Relaxed structures: Ag(111) on C-ended W2C(110) (ζ-Fe2N structure)

The metal film is strained to fit the substrate, and the learned potential PET-MAD placed it. DFT then relaxed the substrate's upper half and the film's two nearest planes, with the rest of the film rigid.

The substrate's slab alone (24 C and 48 W atoms), relaxed in r2SCAN+rVV10:
72
Lattice="7.6788 0 0 0 10.3903 0 0 0 30.5221" pbc="T T F"
C 3.2 1.137 5.501
C 7.039 1.46 5.5
C 3.2 6.332 5.501
C 7.039 6.655 5.5
W 5.256 0.473 5.756
W 1.415 2.124 5.757
W 5.256 5.669 5.756
W 1.415 7.319 5.757
W 6.268 3.07 6.526
W 2.428 4.724 6.526
W 6.268 8.265 6.526
W 2.428 9.919 6.526
W 0.01 0.428 7.279
W 3.85 2.17 7.279
W 0.01 5.623 7.279
W 3.85 7.365 7.279
W 1.103 2.923 8.242
W 4.942 4.869 8.243
W 1.103 8.118 8.242
W 4.942 10.064 8.243
C 3.019 3.883 8.284
C 6.859 3.91 8.284
C 3.019 9.078 8.284
C 6.859 9.105 8.284
W 2.243 0.434 9.183
W 6.082 2.163 9.182
W 2.243 5.629 9.183
W 6.082 7.358 9.182
W 3.537 3.019 10.085
W 7.377 4.774 10.085
W 3.537 8.214 10.085
W 7.377 9.969 10.085
W 4.705 0.442 11.028
C 2.794 1.302 11.03
C 6.633 1.296 11.03
W 0.866 2.155 11.028
W 4.705 5.637 11.028
C 2.794 6.497 11.03
C 6.633 6.491 11.03
W 0.866 7.351 11.028
W 5.87 3.002 12.013
C 0.125 3.866 11.958
C 3.964 3.926 11.959
W 2.031 4.791 12.013
W 5.87 8.197 12.013
C 0.125 9.062 11.958
C 3.964 9.121 11.959
W 2.031 9.986 12.013
W 7.103 0.421 12.895
W 3.264 2.176 12.896
W 7.103 5.616 12.895
W 3.264 7.372 12.896
W 0.536 2.966 13.842
W 4.376 4.827 13.842
W 0.536 8.161 13.842
W 4.376 10.022 13.842
W 1.724 0.465 14.611
W 5.564 2.132 14.611
W 1.724 5.66 14.611
W 5.564 7.327 14.611
C 3.641 1.305 14.907
C 7.481 1.292 14.906
C 3.641 6.501 14.907
C 7.481 6.487 14.906
W 3.029 3.176 15.45
W 6.868 4.617 15.45
W 3.029 8.371 15.45
W 6.868 9.812 15.45
C 4.97 3.81 15.753
C 1.13 3.982 15.753
C 4.97 9.005 15.753
C 1.13 9.178 15.753

The strained film alone (44 Ag atoms), relaxed in r2SCAN+rVV10:
44
Lattice="7.6788 0 0 0 10.3903 0 0 0 30.5221" pbc="T T F"
Ag 5.575 0.746 18.018
Ag 0.689 1.691 18.018
Ag 3.481 2.635 18.018
Ag 6.273 3.58 18.018
Ag 1.387 4.525 18.018
Ag 4.179 5.469 18.018
Ag 6.971 6.414 18.018
Ag 2.085 7.358 18.018
Ag 4.877 8.303 18.018
Ag 7.669 9.248 18.018
Ag 2.783 10.192 18.018
Ag 7.234 0.481 20.357
Ag 2.347 1.425 20.357
Ag 5.14 2.37 20.357
Ag 0.253 3.314 20.357
Ag 3.045 4.259 20.357
Ag 5.838 5.204 20.357
Ag 0.951 6.148 20.357
Ag 3.743 7.093 20.357
Ag 6.536 8.037 20.357
Ag 1.649 8.982 20.357
Ag 4.442 9.926 20.357
Ag 1.235 0.208 22.669
Ag 4.027 1.153 22.669
Ag 6.82 2.097 22.669
Ag 1.933 3.042 22.669
Ag 4.725 3.986 22.669
Ag 7.518 4.931 22.669
Ag 2.631 5.876 22.669
Ag 5.423 6.82 22.669
Ag 0.537 7.765 22.669
Ag 3.329 8.709 22.669
Ag 6.122 9.654 22.669
Ag 5.656 0.838 25.022
Ag 0.77 1.782 25.022
Ag 3.562 2.727 25.022
Ag 6.354 3.672 25.022
Ag 1.468 4.616 25.022
Ag 4.26 5.561 25.022
Ag 7.052 6.505 25.022
Ag 2.166 7.45 25.022
Ag 4.958 8.395 25.022
Ag 0.072 9.339 25.022
Ag 2.864 10.284 25.022
